Relaxed structures from a DFT study of B at the Σ5 (001) twist grain boundary in fcc Rh

They can include metastable forms and reference structures, such as a clean host or a free molecule. Learned potentials proposed many of the starting structures, and made any amorphous part.

A periodic cell (BRh150), relaxed in r2SCAN with the first 20 atoms held:
151
Lattice="6.0093 6.0093 0 -6.0093 6.0093 0 -1.7949 2.9904 29.013" pbc="T T T"
Rh 1.199 3.612 0.053
Rh 1.199 9.621 0.053
Rh -1.803 6.61 1.849
Rh 4.206 6.611 1.849
Rh 0.623 1.818 2.097
Rh -0.586 4.186 2.097
Rh -4.228 5.393 2.096
Rh 1.781 5.392 2.096
Rh 0.623 7.827 2.097
Rh -3.02 9.035 2.098
Rh 2.989 9.035 2.098
Rh -0.586 10.195 2.097
Rh -1.814 4.178 28.816
Rh -4.18 5.386 28.814
Rh -3.021 7.82 28.818
Rh 2.988 7.82 28.818
Rh -5.389 9.029 28.817
Rh 0.62 9.029 28.817
Rh -1.814 10.187 28.816
Rh -4.18 11.394 28.814
Rh -1.199 2.387 3.909
Rh 1.21 3.602 3.949
Rh -2.394 4.818 3.912
Rh 3.616 4.818 3.913
Rh -0.006 6.008 3.912
Rh -3.587 7.202 3.91
Rh 2.421 7.202 3.911
Rh -1.199 8.397 3.909
Rh -0.006 12.018 3.912
Rh 1.209 9.611 3.95
Rh 0.615 1.788 5.82
Rh -0.595 4.201 5.817
Rh -4.191 5.409 5.825
Rh 1.82 5.409 5.824
Rh -1.79 6.603 5.82
Rh 4.222 6.602 5.82
Rh 0.613 7.797 5.82
Rh -2.984 9.005 5.819
Rh 3.026 9.004 5.818
Rh -0.596 10.21 5.82
Rh -1.175 2.392 7.714
Rh 1.214 3.597 7.721
Rh -2.388 4.791 7.714
Rh 0.019 6 7.716
Rh -3.58 7.207 7.718
Rh 2.43 7.204 7.715
Rh -1.177 8.402 7.716
Rh 1.216 9.604 7.72
Rh -2.39 10.8 7.718
Rh 0.021 12.008 7.717
Rh -0.574 4.2 9.618
Rh -4.177 5.393 9.612
Rh 1.825 5.397 9.615
Rh -1.782 6.587 9.612
Rh 4.232 6.591 9.61
Rh -5.375 7.798 9.619
Rh 0.635 7.794 9.613
Rh -2.988 9.001 9.618
Rh 3.037 8.999 9.602
Rh -0.573 10.209 9.617
Rh -1.175 2.388 11.499
Rh 1.232 3.603 11.527
Rh -2.383 4.795 11.533
Rh 0.041 5.988 11.531
Rh -3.581 7.174 11.525
Rh 2.431 7.188 11.524
Rh -1.169 8.386 11.477
Rh 1.266 9.599 11.497
Rh -2.391 10.817 11.503
Rh 0.052 12.002 11.52
Rh 4.264 6.611 13.338
Rh 0.627 7.813 13.337
Rh -2.956 8.977 13.327
Rh -0.573 10.186 13.292
Rh -0.593 4.172 13.354
Rh -1.752 6.592 13.359
Rh -5.384 7.83 13.358
Rh 3.043 8.98 13.363
Rh -4.194 5.39 13.601
Rh 1.813 5.409 13.588
B -1.894 10.226 14.937
Rh -1.215 2.41 15.407
Rh -1.202 8.319 15.387
Rh -3.765 9.618 15.63
Rh 0.034 10.872 15.648
Rh -0.042 4.865 15.664
Rh -2.475 5.989 15.668
Rh -4.823 7.205 15.684
Rh 1.202 7.213 15.674
Rh 2.363 9.625 15.66
Rh -2.468 12.08 15.658
Rh -1.832 4.207 17.49
Rh -4.238 5.411 17.539
Rh 1.756 5.424 17.532
Rh -0.641 6.641 17.492
Rh -3.033 7.817 17.5
Rh 2.982 7.845 17.525
Rh -5.462 9.023 17.512
Rh 0.573 9.018 17.498
Rh -1.833 10.21 17.494
Rh -0.638 12.655 17.505
Rh -1.236 2.413 19.416
Rh -0.036 4.812 19.404
Rh -2.417 6.024 19.406
Rh -4.839 7.228 19.403
Rh 1.17 7.227 19.405
Rh -1.229 8.427 19.397
Rh -3.628 9.618 19.395
Rh 2.377 9.629 19.417
Rh -0.042 10.823 19.397
Rh -2.427 12.026 19.397
Rh -1.829 4.216 21.301
Rh -4.231 5.416 21.297
Rh 1.781 5.415 21.302
Rh -0.617 6.62 21.303
Rh -3.025 7.812 21.298
Rh 2.983 7.81 21.298
Rh -5.429 9.026 21.298
Rh 0.575 9.025 21.301
Rh -1.832 10.222 21.3
Rh -0.616 12.626 21.305
Rh -0.01 4.81 23.199
Rh -2.419 6.008 23.199
Rh -4.823 7.221 23.197
Rh 1.186 7.22 23.197
Rh -7.233 8.415 23.194
Rh -1.223 8.416 23.195
Rh -3.621 9.616 23.197
Rh 2.388 9.617 23.196
Rh -0.01 10.821 23.199
Rh -2.419 12.015 23.199
Rh -1.803 4.207 25.092
Rh -4.218 5.416 25.094
Rh -0.612 6.61 25.091
Rh -3.013 7.805 25.091
Rh 2.998 7.805 25.091
Rh -5.426 9.013 25.094
Rh 0.584 9.011 25.093
Rh -1.803 10.217 25.092
Rh -4.218 11.426 25.093
Rh -0.611 12.62 25.09
Rh -0.006 4.818 27.003
Rh -2.394 6.01 27.001
Rh -4.824 7.203 27.003
Rh 1.186 7.203 27.003
Rh -7.21 8.396 27.004
Rh -1.2 8.396 27.003
Rh -3.607 9.611 26.965
Rh 2.402 9.61 26.965
Rh -0.006 10.827 27.003
Rh -2.393 12.019 27.001

A periodic cell (BRh149), relaxed in r2SCAN with the first 20 atoms held:
150
Lattice="6.0093 6.0093 0 -6.0093 6.0093 0 -1.7949 2.9904 29.013" pbc="T T T"
Rh 1.199 3.612 0.053
Rh 1.199 9.621 0.053
Rh -1.803 6.61 1.849
Rh 4.206 6.611 1.849
Rh 0.623 1.818 2.097
Rh -0.586 4.186 2.097
Rh -4.228 5.393 2.096
Rh 1.781 5.392 2.096
Rh 0.623 7.827 2.097
Rh -3.02 9.035 2.098
Rh 2.989 9.035 2.098
Rh -0.586 10.195 2.097
Rh -1.814 4.178 28.816
Rh -4.18 5.386 28.814
Rh -3.021 7.82 28.818
Rh 2.988 7.82 28.818
Rh -5.389 9.029 28.817
Rh 0.62 9.029 28.817
Rh -1.814 10.187 28.816
Rh -4.18 11.394 28.814
Rh -1.222 2.404 3.919
Rh -2.414 4.832 3.919
Rh 3.592 4.834 3.921
Rh -0.029 6.026 3.915
Rh -3.609 7.218 3.921
Rh 2.398 7.219 3.921
Rh -1.22 8.416 3.921
Rh -0.029 12.034 3.916
Rh 1.187 3.616 3.96
Rh 1.19 9.629 3.958
Rh 0.567 1.818 5.837
Rh -0.638 4.231 5.834
Rh -4.231 5.442 5.837
Rh 1.772 5.442 5.84
Rh -1.83 6.634 5.835
Rh 4.173 6.634 5.836
Rh 0.569 7.832 5.834
Rh -3.028 9.037 5.836
Rh 2.981 9.038 5.838
Rh -0.637 10.245 5.835
Rh -1.247 2.43 7.744
Rh 1.151 3.639 7.742
Rh -2.444 4.839 7.741
Rh 3.552 4.84 7.738
Rh -0.046 6.045 7.736
Rh -3.644 7.254 7.737
Rh 2.352 7.259 7.747
Rh -1.239 8.453 7.735
Rh 1.156 9.664 7.749
Rh -0.045 12.053 7.734
Rh -0.652 4.271 9.64
Rh 1.742 5.453 9.644
Rh 4.152 6.648 9.635
Rh -1.868 6.658 9.634
Rh -5.454 7.857 9.645
Rh 0.54 7.859 9.649
Rh -3.072 9.065 9.648
Rh 2.939 9.069 9.636
Rh -0.663 10.272 9.647
Rh -4.274 5.46 9.651
Rh -1.26 2.47 11.497
Rh -2.486 4.883 11.547
Rh -0.071 6.079 11.547
Rh 2.336 7.253 11.532
Rh -1.308 8.494 11.538
Rh 1.161 3.668 11.577
Rh -3.673 7.281 11.561
Rh 1.118 9.687 11.56
Rh -2.5 10.852 11.571
Rh -0.068 12.065 11.563
Rh 2.955 9.046 13.336
Rh -0.715 4.273 13.364
Rh 4.163 6.716 13.364
Rh -1.905 6.752 13.367
Rh -5.502 7.91 13.368
Rh 0.507 7.902 13.365
Rh -0.798 10.235 13.417
Rh 1.717 5.508 13.499
Rh -4.269 5.445 13.558
Rh -3.309 9.157 14.248
Rh -1.152 2.326 15.432
Rh -1.081 8.348 15.459
Rh -2.451 11.556 15.475
Rh 0.154 4.704 15.615
Rh -2.297 5.88 15.632
Rh -4.644 7.144 15.59
Rh 1.312 7.104 15.612
Rh 0.137 10.784 15.649
Rh 2.463 9.554 15.676
B -3.506 9.571 16.244
Rh 3.104 7.699 17.424
Rh -2.9 7.763 17.429
Rh -5.3 8.933 17.42
Rh -0.536 12.55 17.422
Rh -1.698 4.103 17.455
Rh 1.908 5.301 17.481
Rh -4.113 5.352 17.498
Rh -0.5 6.531 17.456
Rh 0.67 8.928 17.47
Rh -1.712 10.104 17.465
Rh -1.138 2.318 19.364
Rh 0.065 4.727 19.369
Rh -2.31 5.934 19.377
Rh -4.739 7.149 19.361
Rh 1.272 7.15 19.375
Rh -1.12 8.331 19.378
Rh -3.527 9.532 19.382
Rh 2.485 9.537 19.363
Rh 0.08 10.759 19.379
Rh -2.32 11.959 19.367
Rh -1.745 4.15 21.271
Rh -4.147 5.343 21.266
Rh -0.533 6.547 21.279
Rh -2.949 7.743 21.264
Rh 3.07 7.753 21.268
Rh -5.35 8.959 21.265
Rh 0.664 8.957 21.27
Rh -1.744 10.156 21.266
Rh -4.141 11.36 21.266
Rh -0.534 12.562 21.274
Rh 0.053 4.763 23.176
Rh -2.359 5.957 23.176
Rh -4.763 7.168 23.175
Rh 1.252 7.17 23.174
Rh -7.169 8.37 23.173
Rh -1.161 8.363 23.17
Rh -3.559 9.566 23.17
Rh 2.452 9.568 23.175
Rh 0.053 10.767 23.175
Rh -2.353 11.968 23.175
Rh -1.761 4.175 25.08
Rh -4.176 5.382 25.078
Rh -0.568 6.577 25.078
Rh -2.97 7.77 25.074
Rh 3.042 7.771 25.078
Rh -5.383 8.978 25.076
Rh 0.627 8.976 25.078
Rh -1.761 10.181 25.075
Rh -4.174 11.393 25.075
Rh -0.568 12.585 25.077
Rh 0.016 4.8 26.994
Rh -2.373 5.993 26.994
Rh -4.801 7.187 26.994
Rh 1.21 7.187 26.992
Rh -7.189 8.379 26.997
Rh -1.18 8.378 26.995
Rh -3.587 9.595 26.955
Rh 2.422 9.595 26.956
Rh 0.015 10.807 26.994
Rh -2.371 12.002 26.995

A periodic cell (BRh150), relaxed in r2SCAN with the first 20 atoms held:
151
Lattice="6.0093 6.0093 0 -6.0093 6.0093 0 -1.7949 2.9904 29.013" pbc="T T T"
Rh 1.199 3.612 0.053
Rh 1.199 9.621 0.053
Rh -1.803 6.61 1.849
Rh 4.206 6.611 1.849
Rh 0.623 1.818 2.097
Rh -0.586 4.186 2.097
Rh -4.228 5.393 2.096
Rh 1.781 5.392 2.096
Rh 0.623 7.827 2.097
Rh -3.02 9.035 2.098
Rh 2.989 9.035 2.098
Rh -0.586 10.195 2.097
Rh -1.814 4.178 28.816
Rh -4.18 5.386 28.814
Rh -3.021 7.82 28.818
Rh 2.988 7.82 28.818
Rh -5.389 9.029 28.817
Rh 0.62 9.029 28.817
Rh -1.814 10.187 28.816
Rh -4.18 11.394 28.814
Rh -1.213 2.385 3.908
Rh 1.197 3.603 3.95
Rh -2.408 4.816 3.911
Rh 3.603 4.817 3.912
Rh -0.021 6.008 3.911
Rh -3.602 7.202 3.912
Rh 2.407 7.202 3.911
Rh -1.213 8.395 3.909
Rh -0.02 12.018 3.911
Rh 1.196 9.611 3.95
Rh 0.585 1.787 5.819
Rh -0.622 4.201 5.818
Rh -4.218 5.408 5.824
Rh 1.791 5.407 5.824
Rh -1.816 6.6 5.821
Rh 4.193 6.601 5.821
Rh 0.585 7.795 5.819
Rh -3.011 9.002 5.819
Rh 2.999 9.003 5.819
Rh -0.623 10.209 5.819
Rh -1.217 2.391 7.714
Rh 1.174 3.594 7.719
Rh -2.428 4.79 7.716
Rh -0.02 5.997 7.718
Rh -3.619 7.206 7.716
Rh 2.39 7.202 7.718
Rh -1.219 8.401 7.718
Rh 1.177 9.601 7.718
Rh -2.434 10.8 7.714
Rh -0.021 12.009 7.718
Rh -0.624 4.197 9.623
Rh -4.242 5.393 9.604
Rh 1.775 5.389 9.623
Rh -1.833 6.587 9.612
Rh 4.175 6.588 9.61
Rh -5.43 7.799 9.622
Rh 0.588 7.792 9.613
Rh -3.044 9.002 9.622
Rh 2.971 9.004 9.615
Rh -0.628 10.195 9.602
Rh -1.249 2.381 11.483
Rh 1.173 3.604 11.523
Rh -2.455 4.792 11.506
Rh -0.027 6 11.516
Rh -3.641 7.169 11.511
Rh 2.364 7.173 11.524
Rh -1.234 8.403 11.479
Rh 1.175 9.607 11.529
Rh -2.428 10.806 11.519
Rh -0.021 11.981 11.492
Rh -1.819 6.608 13.332
Rh 4.206 6.602 13.342
Rh -0.753 4.197 13.384
Rh -5.472 7.746 13.358
Rh 0.53 7.825 13.351
Rh -2.971 8.953 13.371
Rh 2.966 8.952 13.354
Rh -0.639 10.2 13.358
Rh -4.218 5.394 13.609
Rh 1.805 5.492 13.627
B 1.109 3.585 14.098
Rh -1.183 2.399 15.427
Rh -1.179 8.429 15.416
Rh 0.057 4.843 15.691
Rh -2.366 5.991 15.663
Rh -4.734 7.208 15.675
Rh 1.267 7.227 15.656
Rh -3.566 9.645 15.727
Rh 2.422 9.649 15.663
Rh 0.048 10.849 15.655
Rh -2.366 12.015 15.681
Rh -1.762 4.205 17.491
Rh -4.166 5.421 17.517
Rh 1.848 5.433 17.54
Rh -0.564 6.646 17.492
Rh -2.94 7.829 17.498
Rh 3.058 7.833 17.486
Rh -5.386 9.012 17.514
Rh 0.632 9.024 17.484
Rh -1.727 10.228 17.523
Rh -0.562 12.64 17.491
Rh -1.166 2.414 19.405
Rh 0.027 4.819 19.4
Rh -2.359 6.022 19.4
Rh -4.77 7.227 19.405
Rh 1.235 7.232 19.403
Rh -1.159 8.427 19.409
Rh -3.565 9.62 19.401
Rh 2.442 9.619 19.401
Rh 0.043 10.832 19.417
Rh -2.357 12.036 19.406
Rh -1.778 4.213 21.298
Rh -4.174 5.418 21.301
Rh 1.833 5.418 21.299
Rh -0.564 6.618 21.302
Rh -2.971 7.814 21.299
Rh 3.036 7.813 21.3
Rh -5.378 9.028 21.298
Rh 0.634 9.028 21.301
Rh -1.776 10.225 21.298
Rh -0.564 12.631 21.307
Rh 0.03 4.811 23.198
Rh -2.377 6.008 23.198
Rh -4.782 7.223 23.198
Rh 1.224 7.221 23.198
Rh -7.192 8.417 23.194
Rh -1.184 8.417 23.194
Rh -3.581 9.62 23.195
Rh 2.429 9.619 23.198
Rh 0.03 10.821 23.2
Rh -2.379 12.018 23.198
Rh -1.776 4.209 25.093
Rh -4.19 5.418 25.093
Rh -0.583 6.612 25.091
Rh -2.984 7.806 25.091
Rh 3.025 7.806 25.091
Rh -5.399 9.012 25.092
Rh 0.611 9.012 25.093
Rh -1.776 10.218 25.092
Rh -4.19 11.426 25.093
Rh -0.584 12.621 25.09
Rh 0.008 4.818 27.004
Rh -2.379 6.011 27.002
Rh -4.809 7.204 27.002
Rh 1.2 7.204 27.002
Rh -7.197 8.396 27.003
Rh -1.187 8.396 27.004
Rh -3.594 9.611 26.965
Rh 2.415 9.612 26.965
Rh 0.008 10.828 27.003
Rh -2.379 12.02 27.002

A periodic cell (BRh150), relaxed in r2SCAN with the first 20 atoms held:
151
Lattice="6.0093 6.0093 0 -6.0093 6.0093 0 -1.7949 2.9904 29.013" pbc="T T T"
Rh 1.199 3.612 0.053
Rh 1.199 9.621 0.053
Rh -1.803 6.61 1.849
Rh 4.206 6.611 1.849
Rh 0.623 1.818 2.097
Rh -0.586 4.186 2.097
Rh -4.228 5.393 2.096
Rh 1.781 5.392 2.096
Rh 0.623 7.827 2.097
Rh -3.02 9.035 2.098
Rh 2.989 9.035 2.098
Rh -0.586 10.195 2.097
Rh -1.814 4.178 28.816
Rh -4.18 5.386 28.814
Rh -3.021 7.82 28.818
Rh 2.988 7.82 28.818
Rh -5.389 9.029 28.817
Rh 0.62 9.029 28.817
Rh -1.814 10.187 28.816
Rh -4.18 11.394 28.814
Rh -1.202 2.383 3.908
Rh 1.207 3.599 3.949
Rh -2.397 4.814 3.914
Rh 3.612 4.815 3.913
Rh -0.009 6.005 3.911
Rh -3.589 7.199 3.91
Rh 2.418 7.2 3.912
Rh -1.201 8.393 3.908
Rh 1.207 9.609 3.949
Rh -0.009 12.015 3.912
Rh 0.608 1.782 5.821
Rh -0.6 4.194 5.819
Rh -4.197 5.403 5.825
Rh 1.814 5.403 5.824
Rh -1.794 6.596 5.82
Rh 4.216 6.596 5.82
Rh 0.608 7.791 5.82
Rh -2.99 8.998 5.818
Rh 3.02 8.998 5.819
Rh -0.601 10.203 5.819
Rh -1.184 2.381 7.718
Rh 1.207 3.587 7.721
Rh -2.396 4.784 7.714
Rh 0.015 5.99 7.718
Rh -3.588 7.2 7.718
Rh 2.421 7.194 7.715
Rh -1.184 8.393 7.714
Rh 1.205 9.596 7.721
Rh -2.399 10.79 7.716
Rh 0.011 11.999 7.715
Rh -0.583 4.196 9.613
Rh -4.192 5.376 9.604
Rh 1.822 5.383 9.623
Rh -1.794 6.579 9.61
Rh 4.218 6.572 9.616
Rh -5.386 7.784 9.616
Rh 0.623 7.782 9.615
Rh -2.996 8.994 9.624
Rh 3.024 8.989 9.602
Rh -0.59 10.196 9.622
Rh -1.194 2.374 11.478
Rh 1.213 3.58 11.518
Rh -2.394 4.783 11.527
Rh 0.036 5.972 11.524
Rh -3.59 7.158 11.505
Rh 2.415 7.185 11.519
Rh -1.182 8.369 11.484
Rh 1.24 9.596 11.494
Rh -2.4 10.791 11.522
Rh 0.041 11.986 11.511
Rh -5.407 7.801 13.333
Rh 0.61 7.815 13.341
Rh -0.613 4.138 13.35
Rh -1.742 6.571 13.356
Rh 4.265 6.647 13.373
Rh -2.993 8.86 13.383
Rh 3.022 8.978 13.356
Rh -0.533 10.154 13.361
Rh -4.194 5.398 13.61
Rh 1.715 5.411 13.629
B -2.388 10.728 14.083
Rh -1.221 2.414 15.416
Rh -1.202 8.419 15.428
Rh -0.019 4.858 15.661
Rh -2.439 6.014 15.665
Rh -4.792 7.232 15.658
Rh 1.201 7.234 15.678
Rh 2.367 9.649 15.653
Rh -3.644 9.66 15.687
Rh -0.002 10.874 15.683
Rh -2.435 12.045 15.728
Rh -1.817 4.221 17.483
Rh -4.223 5.435 17.518
Rh 1.775 5.44 17.54
Rh -0.624 6.65 17.485
Rh -3.008 7.84 17.491
Rh 2.988 7.875 17.523
Rh -5.444 9.036 17.492
Rh 0.578 9.038 17.494
Rh -1.807 10.223 17.514
Rh -0.619 12.671 17.496
Rh -1.217 2.432 19.409
Rh -0.025 4.828 19.401
Rh -2.411 6.035 19.4
Rh -4.823 7.242 19.401
Rh 1.183 7.243 19.407
Rh -1.214 8.434 19.406
Rh -3.62 9.629 19.401
Rh 2.387 9.646 19.416
Rh -0.021 10.842 19.404
Rh -2.411 12.047 19.401
Rh -1.819 4.227 21.301
Rh -4.218 5.428 21.302
Rh 1.792 5.426 21.299
Rh -0.605 6.628 21.305
Rh -3.013 7.823 21.298
Rh 2.994 7.825 21.298
Rh -5.42 9.037 21.298
Rh 0.586 9.037 21.302
Rh -1.82 10.234 21.297
Rh -0.606 12.639 21.304
Rh -0.001 4.818 23.199
Rh -2.41 6.016 23.201
Rh -4.815 7.231 23.198
Rh 1.194 7.229 23.198
Rh -7.224 8.424 23.194
Rh -1.215 8.425 23.194
Rh -3.612 9.626 23.195
Rh 2.396 9.626 23.197
Rh -0.002 10.83 23.198
Rh -2.41 12.025 23.198
Rh -1.798 4.214 25.093
Rh -4.212 5.422 25.093
Rh -0.606 6.616 25.09
Rh -3.007 7.811 25.091
Rh 3.003 7.811 25.09
Rh -5.42 9.019 25.095
Rh 0.589 9.017 25.093
Rh -1.797 10.223 25.092
Rh -4.212 11.432 25.093
Rh -0.606 12.626 25.09
Rh -0.003 4.821 27.003
Rh -2.391 6.013 27.002
Rh -4.821 7.206 27.003
Rh 1.188 7.206 27.003
Rh -7.207 8.399 27.004
Rh -1.198 8.399 27.003
Rh -3.604 9.614 26.965
Rh 2.404 9.613 26.964
Rh -0.003 10.83 27.003
Rh -2.39 12.022 27.001

A slab (BRh150), relaxed in r2SCAN with the first 20 atoms held:
151
Lattice="6.0093 6.0093 0 -6.0093 6.0093 0 0 0 39.71" pbc="T T F"
Rh 0.605 3.029 19.661
Rh -1.831 4.188 19.656
Rh 4.178 4.187 19.656
Rh -4.195 5.39 19.652
Rh 1.814 5.39 19.652
Rh -3.036 7.826 19.664
Rh 2.973 7.825 19.664
Rh 0.605 9.038 19.661
Rh -0.605 6.606 19.913
Rh 5.404 6.606 19.913
Rh -3.582 3.59 21.702
Rh 2.427 3.589 21.702
Rh -1.147 4.804 21.945
Rh -2.357 7.175 21.948
Rh 3.652 7.175 21.948
Rh -1.147 10.813 21.945
Rh 0.012 2.368 21.956
Rh -4.791 6.016 21.954
Rh 1.218 6.016 21.954
Rh 0.012 8.377 21.956
B -0.608 6.614 6.056
Rh 0.017 4.708 6.391
Rh -2.512 5.988 6.393
Rh 1.296 7.24 6.393
Rh -1.234 8.52 6.391
Rh 1.175 1.226 6.498
Rh -1.229 2.386 6.495
Rh 2.396 3.609 6.498
Rh 3.617 5.992 6.498
Rh 2.396 9.618 6.495
Rh 0.013 10.841 6.495
Rh 0.586 3.01 8.332
Rh -1.816 4.202 8.304
Rh 4.207 4.209 8.332
Rh -4.213 5.418 8.33
Rh 1.802 5.407 8.306
Rh -0.608 6.614 8.304
Rh 5.401 6.614 8.322
Rh -3.019 7.82 8.306
Rh 2.996 7.809 8.33
Rh 0.599 9.025 8.304
Rh -1.203 2.413 10.224
Rh 2.396 3.609 10.213
Rh -0.01 4.817 10.203
Rh -2.405 6.014 10.203
Rh 3.593 6.02 10.223
Rh -4.809 7.207 10.223
Rh 1.188 7.213 10.203
Rh -1.207 8.409 10.203
Rh 2.396 9.618 10.214
Rh -0.014 10.814 10.225
Rh 0.59 3.011 12.122
Rh -1.812 4.211 12.126
Rh 4.201 4.205 12.122
Rh -4.211 5.415 12.123
Rh 1.793 5.41 12.124
Rh -0.609 6.613 12.13
Rh 5.4 6.613 12.126
Rh -3.01 7.816 12.124
Rh 2.993 7.811 12.123
Rh 0.594 9.015 12.126
Rh 1.194 1.211 14.023
Rh -1.216 2.405 14.024
Rh 2.395 3.608 14.018
Rh -0.002 4.81 14.025
Rh -2.412 6.005 14.025
Rh 3.597 6.004 14.023
Rh 1.193 7.219 14.024
Rh -1.217 8.415 14.025
Rh 2.395 9.617 14.019
Rh -0.002 10.819 14.024
Rh 0.583 3.003 15.923
Rh -1.805 4.209 15.922
Rh 4.206 4.209 15.922
Rh -4.217 5.419 15.924
Rh 1.792 5.416 15.924
Rh -0.61 6.612 15.92
Rh 5.399 6.612 15.92
Rh -3.012 7.807 15.924
Rh 2.998 7.804 15.923
Rh 0.585 9.013 15.923
Rh 1.18 1.199 17.841
Rh -1.208 2.392 17.84
Rh 2.393 3.604 17.8
Rh -0.014 4.821 17.837
Rh -2.399 6.014 17.838
Rh 3.61 6.014 17.839
Rh 1.179 7.208 17.841
Rh -1.208 8.401 17.84
Rh 2.393 9.614 17.799
Rh -0.014 10.829 17.837
Rh -0.571 0.582 23.81
Rh -1.786 2.992 23.771
Rh 0.643 4.187 23.772
Rh -2.978 5.38 23.771
Rh 3.032 5.38 23.771
Rh -0.571 6.592 23.81
Rh -4.172 7.809 23.774
Rh 1.837 7.809 23.774
Rh -1.786 9.001 23.771
Rh 0.643 10.196 23.772
Rh 0.03 2.395 25.686
Rh -3.576 3.589 25.686
Rh 2.434 3.589 25.686
Rh -1.175 4.783 25.685
Rh -4.771 5.991 25.685
Rh 1.239 5.99 25.685
Rh -2.381 7.196 25.686
Rh 3.628 7.196 25.686
Rh 0.03 8.404 25.686
Rh -1.175 10.793 25.685
Rh -0.572 0.585 27.585
Rh -1.775 2.982 27.581
Rh 0.629 4.196 27.582
Rh -2.971 5.392 27.582
Rh 3.038 5.392 27.582
Rh -0.573 6.594 27.585
Rh -4.184 7.796 27.582
Rh 1.825 7.796 27.582
Rh -1.775 8.992 27.581
Rh 0.629 10.205 27.582
Rh 0.027 2.388 29.494
Rh -3.578 3.589 29.49
Rh 2.431 3.589 29.49
Rh -1.175 4.791 29.494
Rh -4.779 5.993 29.494
Rh 1.23 5.993 29.494
Rh -2.377 7.195 29.494
Rh 3.632 7.195 29.494
Rh 0.028 8.397 29.494
Rh -1.175 10.8 29.494
Rh -0.574 0.585 31.4
Rh -1.776 2.99 31.398
Rh 0.628 4.189 31.397
Rh -2.979 5.392 31.398
Rh 3.03 5.392 31.398
Rh -0.574 6.594 31.4
Rh -4.178 7.796 31.398
Rh 1.831 7.796 31.398
Rh -1.776 8.999 31.398
Rh 0.628 10.198 31.398
Rh 0.027 2.388 33.22
Rh -3.579 3.59 33.221
Rh 2.431 3.59 33.221
Rh -1.175 4.791 33.22
Rh -4.781 5.993 33.22
Rh 1.228 5.993 33.22
Rh -2.376 7.196 33.22
Rh 3.633 7.196 33.22
Rh 0.027 8.397 33.22
Rh -1.175 10.801 33.22
